Relaxed crystal structures

Y4C3 (I-43d), relaxed in r2SCANh:
{"group": "I-43d", "cell": {"a": 7.873}, "sites": [["Y", "16c", 0.0446, 0.0446, 0.0446], ["C", "12a", 0.375, 0, 0.25]]}

La4C3 (I-43d), relaxed in r2SCAN+rVV10:
{"group": "I-43d", "cell": {"a": 8.434}, "sites": [["La", "16c", 0.0408, 0.0408, 0.0408], ["C", "12a", 0.375, 0, 0.25]]}

Y3AlC3 (P63/m), relaxed in r2SCAN+rVV10:
{"group": "P6_3/m", "cell": {"a": 7.322, "c": 5.123}, "sites": [["Y", "6h", 0.3528, 0.2896, 0.25], ["Al", "2c", "1/3", "2/3", 0.25], ["C", "6h", 0.0774, 0.3832, 0.25]]}

Y6BeC5 (P63/mcm), relaxed in r2SCAN+rVV10:
{"group": "P6_3/mcm", "cell": {"a": 6.252, "c": 12.25}, "sites": [["Y", "12k", 0.6168, 0, 0.126], ["Be", "2a", 0, 0, 0.25], ["C", "6g", 0.2908, 0, 0.25], ["C", "4d", "1/3", "2/3", 0]]}

YSc3C3 (P2221), relaxed in r2SCAN+rVV10:
{"group": "P222_1", "cell": {"a": 7.435, "b": 7.341, "c": 7.425}, "sites": [["Y", "4e", 0.0501, 0.7938, 0.0486], ["Sc", "4e", 0.5484, 0.2931, 0.5445], ["Sc", "4e", 0.303, 0.0445, 0.2965], ["Sc", "4e", 0.7761, 0.5493, 0.7939], ["C", "4e", 0.2612, 0.7437, 0.3724], ["C", "2c", 0, 0.1064, 0.25], ["C", "2d", 0.5, 0.3494, 0.25], ["C", "2a", 0.3769, 0, 0], ["C", "2b", 0.1737, 0.5, 0]]}

Lu2YScC3 (P2221), relaxed in r2SCAN+rVV10:
{"group": "P222_1", "cell": {"a": 7.671, "b": 7.523, "c": 7.55}, "sites": [["Y", "4e", 0.0468, 0.7903, 0.0451], ["Lu", "4e", 0.5477, 0.3004, 0.5459], ["Lu", "4e", 0.2991, 0.0445, 0.2969], ["Sc", "4e", 0.7796, 0.5422, 0.7925], ["C", "4e", 0.2538, 0.7413, 0.3736], ["C", "2c", 0, 0.1056, 0.25], ["C", "2d", 0.5, 0.3807, 0.25], ["C", "2a", 0.383, 0, 0], ["C", "2b", 0.1682, 0.5, 0]]}

Lu2Y2C3 (Cmmm), relaxed in r2SCAN+rVV10:
{"group": "Cmmm", "cell": {"a": 10.221, "b": 6.966, "c": 3.497}, "sites": [["Lu", "4g", 0.2656, 0, 0], ["Y", "4j", 0, 0.2638, 0.5], ["C", "2b", 0.5, 0, 0], ["C", "4f", 0.25, 0.25, 0.5]]}

Lu2Y2C3 (I-4), relaxed in r2SCAN+rVV10:
{"group": "I-4", "cell": {"a": 7.703, "c": 7.717}, "sites": [["Y", "8g", 0.0498, 0.7972, 0.6729], ["Lu", "8g", 0.0426, 0.7035, 0.0801], ["C", "2a", 0, 0, 0], ["C", "2d", 0, 0.5, 0.75], ["C", "8g", 0.3768, 0.7533, 0.8709]]}

Lu2Y2C3 (C2), relaxed in r2SCAN+rVV10:
{"group": "I2", "cell": {"a": 7.662, "b": 7.728, "c": 7.739, "beta": 90.48}, "sites": [["Y", "4c", 0.7947, 0.6729, 0.0513], ["Y", "4c", 0.9524, 0.3271, 0.7994], ["Lu", "4c", 0.7028, 0.0772, 0.0388], ["Lu", "4c", 0.954, 0.9163, 0.7041], ["C", "2a", 0, 0.0012, 0], ["C", "2b", 0.5, 0.7701, 0], ["C", "4c", 0.7573, 0.8707, 0.3818], ["C", "4c", 0.6268, 0.1288, 0.7489]]}
